Crystal record: CsKLi2ZrTe4 (P2)

CsKLi2ZrTe4 was derived from Cs2Li2ZrSe4 (C222; itself a constructed crystal) by replacing 50% of the Cs by K in an ordered pattern, then replacing Se by Te.

How was it computed?
Our DFT code relaxed the cell in r2SCAN, with our DFT code's soft PAW datasets, plane waves to 500 eV, Gaussian smearing of 0.02 eV. A copy was also relaxed with the hybrid HSE06 (our DFT code), PBEsol (our DFT code) and the machine-learned potential PET-OMAD-S.

Computing times, on virtual CPUs of a shared AMD EPYC server
Method | k-points | One run
r2SCAN (our DFT code) | 5×4×4 | 2.2 min on 1 CPU
PBEsol (our DFT code) | 5×4×4 | 87 s on 1 CPU
r2SCAN+SOC (our DFT code) | 5×4×4 | 2.3 min on 2 CPUs
MS1 (VASP) | 5×4×4 | not given
DD-RSH-CAM (our DFT code) | 3×3×2 | 1.8 min on 1 CPU
HSE06 (our DFT code) | 3×3×3 | 2.4 min on 2 CPUs
PET-OMAD-S | n/a | under 1 s on 1 CPU
One run is the wall time to compute the 9-atom cell from scratch, at fixed geometry with those k-points, plus any analysis of its bands, orbitals and charges, which differs between methods. One run of DD-RSH-CAM (our DFT code) leaves out the run for its permittivity. Semilocal runs correct the energies, forces and stresses of HSE06 (our DFT code) for a coarse k-mesh, and a single run's time leaves them out.

Spin-orbit coupling is left out of the properties listed below, though the crystal holds Te. The HSE06 k-mesh is coarse, which can put its gap about 0.05 eV off.

Where are the atoms?
The crystal is monoclinic (P2). Its primitive cell in fractional coordinates:
a, b, c = 8.035, 8.307, 6.704 Å; α, β, γ = 90°, 90°, 131.41°
Li 0 0 0.0047
Li 0.5 0.5 0.5035
Te 0.851 0.6431 0.7663
Te 0.149 0.3569 0.7663
Te 0.6224 0.8312 0.2418
Te 0.3776 0.1688 0.2418
Zr 0.5 0.5 0.0042
K 0 0.5 0.2347
Cs 0.5 0 0.7367

What does the calculation predict?
Property | r2SCAN | HSE06 | PBEsol | PET-OMAD-S
Band gap (eV) | 2.03 | 2.47 | 1.57 | n/a
Formation energy (eV/atom) | −1.227 | −1.179 | −0.999 | −0.997
Volume per atom (Å³) | 37.29 | 37.41 | 35.08 | 35.23
Mean static permittivity | 10.9 | n/a | 11.1 | n/a
Bulk modulus (GPa) | n/a | 12 | 14 | 13
Harmonic-mean hole mass (m_e) | 0.75 | 0.71 | 0.64 | n/a

In r2SCAN the gap is direct; the valence edge is mainly Te p; the conduction edge is mainly Zr d. The hybrid DD-RSH-CAM in our DFT code disagrees on the band gap, giving 3.11 eV.

What is known of its stability?
At 0 K, r2SCAN finds no imaginary vibration at the zone centre.